Relaxed structures: Pm-3n Nb3Pt(110) on F-43m ZnS(110)

1 cell of Nb3Pt(110) on 2 of ZnS(110), with [001] along [001]; the film is strained by +4.1% and +4.1% in the plane and −4.1% along its normal. The learned potential PET-MAD placed the film on the substrate, for up to three pairs of terminations. DFT then relaxed up to 6 Å on each side of the interface, with the rest of the substrate held and the rest of the film rigid, and the same atoms of each slab alone.

The strained slab of Pm-3n Nb3Pt(110) alone (24 Nb and 8 Pt atoms), relaxed in r2SCAN+rVV10:
32
Lattice="0 5.3705 0 -7.595 0 0 0 0 25.6" pbc="T T F"
Nb -1.649 2.187 6.49
Nb -1.576 4.878 6.49
Nb -6.302 0.905 7.121
Nb -4.52 3.589 7.125
Pt -3.61 0.824 7.788
Pt -7.213 3.509 7.786
Nb -0.627 0.819 8.741
Nb -2.596 3.505 8.738
Nb -5.406 2.143 9.669
Nb -5.415 4.828 9.669
Nb -2.565 0.824 10.519
Nb -0.659 3.508 10.519
Pt -7.311 0.822 11.425
Pt -3.511 3.508 11.422
Nb -4.455 0.825 12.296
Nb -6.361 3.508 12.297
Nb -1.613 2.171 13.174
Nb -1.617 4.856 13.174
Nb -6.364 0.827 14.047
Nb -4.455 3.51 14.052
Pt -3.486 0.815 14.949
Pt -7.334 3.5 14.944
Nb -0.753 0.809 15.79
Nb -2.471 3.493 15.789
Nb -5.44 2.159 16.581
Nb -5.391 4.844 16.577
Nb -2.626 0.808 17.677
Nb -0.608 3.488 17.691
Pt -7.477 0.783 18.225
Pt -3.338 3.479 18.226
Nb -5.082 0.573 19.092
Nb -5.728 3.265 19.093

The interface (24 Nb, 8 Pt, 20 S and 20 Zn atoms), relaxed in r2SCAN+rVV10:
72
Lattice="0 5.3705 0 -7.595 0 0 0 0 44.8" pbc="T T F"
S -3.799 4.121 6.742
S -0.002 4.121 6.742
Zn -5.699 3.067 7.307
Zn -1.902 3.067 7.307
Zn -7.593 5.366 8.682
Zn -3.796 5.366 8.682
S -5.695 1.343 8.783
S -1.898 1.343 8.783
S -7.594 4.047 10.64
S -3.796 4.047 10.64
Zn -5.695 2.696 10.69
Zn -1.898 2.696 10.69
Zn -3.798 0 12.56
Zn 0 0 12.56
S -5.696 1.343 12.56
S -1.899 1.343 12.56
Zn -5.696 2.685 14.459
Zn -1.899 2.685 14.459
S -3.798 4.028 14.459
S 0 4.028 14.459
Zn -3.798 0 16.358
Zn 0 0 16.358
S -5.696 1.343 16.358
S -1.899 1.343 16.358
Zn -5.696 2.685 18.256
Zn -1.899 2.685 18.256
S -3.798 4.028 18.256
S 0 4.028 18.256
Zn -3.808 0.044 20.119
S -1.873 1.301 20.107
S -5.717 1.345 20.164
Zn -7.581 5.31 20.23
Zn -1.856 2.705 21.909
Zn -5.765 2.72 22.025
S -3.794 4.014 21.954
S -0.009 4.076 22.226
S -1.831 1.541 23.917
Zn -3.144 4.954 23.948
S -5.678 1.414 24.026
Zn -0.65 3.665 24.809
Nb -3.753 2.281 25.342
Nb -5.553 4.779 25.408
Pt -6.473 2.105 26.34
Pt -2.707 4.629 26.391
Nb -1.791 2.002 27.018
Nb -7.401 4.766 27.127
Nb -4.558 0.68 27.918
Nb -4.597 3.368 28.06
Nb -7.498 2.08 28.826
Nb -1.679 4.727 28.898
Pt -2.679 2.014 29.707
Pt -6.49 4.77 29.735
Nb -5.541 2.031 30.619
Nb -3.635 4.718 30.618
Nb -0.793 0.694 31.496
Nb -0.797 3.379 31.496
Nb -3.636 2.033 32.373
Nb -5.544 4.72 32.368
Pt -6.489 2.03 33.242
Pt -2.693 4.715 33.245
Nb -1.783 2.029 34.157
Nb -7.394 4.715 34.155
Nb -4.594 0.688 34.955
Nb -4.59 3.375 34.957
Nb -7.414 2.029 35.857
Nb -1.763 4.71 35.852
Pt -2.797 2.024 36.849
Pt -6.378 4.712 36.854
Nb -5.483 2.044 37.472
Nb -3.694 4.724 37.468
Nb -0.784 0.701 38.155
Nb -0.801 3.386 38.159

The strained slab of Pm-3n Nb3Pt(110) alone (24 Nb and 8 Pt atoms), relaxed in r2SCAN+rVV10:
32
Lattice="0 5.3705 0 -7.595 0 0 0 0 25.6" pbc="T T F"
Nb -3.762 2.302 6.537
Nb -5.408 4.99 6.536
Pt -6.48 2.072 7.303
Pt -2.689 4.754 7.303
Nb -1.732 2.001 7.955
Nb -7.437 4.686 7.955
Nb -4.586 0.69 8.951
Nb -4.584 3.376 8.951
Nb -7.513 2.042 9.811
Nb -1.655 4.728 9.81
Pt -2.696 2.054 10.661
Pt -6.474 4.738 10.661
Nb -5.536 2.037 11.557
Nb -3.63 4.724 11.556
Nb -0.788 0.699 12.434
Nb -0.792 3.384 12.434
Nb -3.63 2.038 13.312
Nb -5.539 4.726 13.306
Pt -6.483 2.036 14.18
Pt -2.688 4.721 14.184
Nb -1.778 2.034 15.095
Nb -7.389 4.72 15.093
Nb -4.589 0.694 15.893
Nb -4.585 3.38 15.895
Nb -7.409 2.034 16.795
Nb -1.758 4.716 16.79
Pt -2.792 2.03 17.787
Pt -6.372 4.718 17.792
Nb -5.477 2.05 18.41
Nb -3.689 4.73 18.406
Nb -0.779 0.707 19.093
Nb -0.796 3.392 19.097

The interface (24 Nb, 8 Pt, 20 S and 20 Zn atoms), relaxed in r2SCAN+rVV10:
72
Lattice="0 5.3705 0 -7.595 0 0 0 0 44.8" pbc="T T F"
S -3.799 4.121 6.689
S -0.002 4.121 6.689
Zn -5.699 3.067 7.254
Zn -1.902 3.067 7.254
Zn -7.593 5.366 8.629
Zn -3.796 5.366 8.629
S -5.695 1.343 8.731
S -1.898 1.343 8.731
Zn -5.695 2.696 10.637
Zn -1.898 2.696 10.637
S -7.594 4.047 10.588
S -3.796 4.047 10.588
Zn -3.798 0 12.508
Zn 0 0 12.508
S -5.696 1.343 12.508
S -1.899 1.343 12.508
Zn -5.696 2.685 14.406
Zn -1.899 2.685 14.406
S -3.798 4.028 14.406
S 0 4.028 14.406
Zn -3.798 0 16.305
Zn 0 0 16.305
S -5.696 1.343 16.305
S -1.899 1.343 16.305
Zn -5.696 2.685 18.204
Zn -1.899 2.685 18.204
S -3.798 4.028 18.204
S 0 4.028 18.204
Zn -3.801 0.049 20.068
S -5.733 1.315 20.057
S -1.894 1.357 20.144
Zn -0.03 5.353 20.114
S -3.819 3.938 21.834
Zn -5.769 2.686 21.903
Zn -1.853 2.723 22.034
S -0.005 4.104 22.064
S -5.72 1.342 23.821
Zn -4.191 4.635 23.941
S -1.675 1.988 24.285
Zn -7.488 4.953 24.306
Pt -2.335 0.06 25.495
Pt -5.865 3.152 25.471
Nb -5.313 0.388 26.146
Nb -2.995 2.947 26.076
Nb -0.379 1.678 26.74
Nb -0.328 4.354 27.009
Nb -3.308 0.331 27.911
Nb -5.035 2.999 27.951
Pt -2.243 2.977 28.737
Pt -6.095 0.359 28.769
Nb -1.296 0.349 29.567
Nb -7.036 2.99 29.571
Nb -4.164 1.673 30.506
Nb -4.16 4.358 30.506
Nb -7.002 0.327 31.384
Nb -1.316 3.014 31.379
Pt -2.26 0.325 32.253
Pt -6.06 3.009 32.256
Nb -5.111 0.325 33.127
Nb -3.204 3.012 33.126
Nb -0.364 1.669 34.006
Nb -0.363 4.355 34.007
Nb -3.209 0.331 34.942
Nb -5.113 3.012 34.932
Pt -6.111 0.322 35.644
Pt -2.21 3.016 35.648
Nb -1.28 0.334 36.808
Nb -7.027 3.009 36.809
Nb -4.167 1.672 37.393
Nb -4.161 4.359 37.391
Nb -6.798 0.325 38.191
Nb -1.518 3.026 38.182

The strained slab of Pm-3n Nb3Pt(110) alone (24 Nb and 8 Pt atoms), relaxed in r2SCAN+rVV10:
32
Lattice="0 5.3705 0 -7.595 0 0 0 0 25.6" pbc="T T F"
Pt -2.449 0.323 6.473
Pt -5.93 3.011 6.473
Nb -5.3 0.326 6.98
Nb -3.08 3.01 6.979
Nb -0.394 1.663 7.878
Nb -0.39 4.349 7.877
Nb -3.379 0.323 8.799
Nb -4.999 3.01 8.798
Pt -6.109 0.325 9.643
Pt -2.269 3.007 9.642
Nb -1.329 0.324 10.484
Nb -7.049 3.011 10.482
Nb -4.193 1.668 11.414
Nb -4.189 4.353 11.414
Nb -7.032 0.322 12.292
Nb -1.345 3.01 12.287
Pt -2.29 0.32 13.161
Pt -6.09 3.004 13.164
Nb -5.14 0.321 14.035
Nb -3.233 3.007 14.034
Nb -0.394 1.664 14.914
Nb -0.393 4.35 14.914
Nb -3.238 0.326 15.85
Nb -5.143 3.007 15.84
Pt -6.14 0.317 16.552
Pt -2.239 3.011 16.556
Nb -1.31 0.329 17.716
Nb -7.057 3.004 17.716
Nb -4.196 1.667 18.301
Nb -4.191 4.354 18.298
Nb -6.828 0.32 19.099
Nb -1.547 3.021 19.09
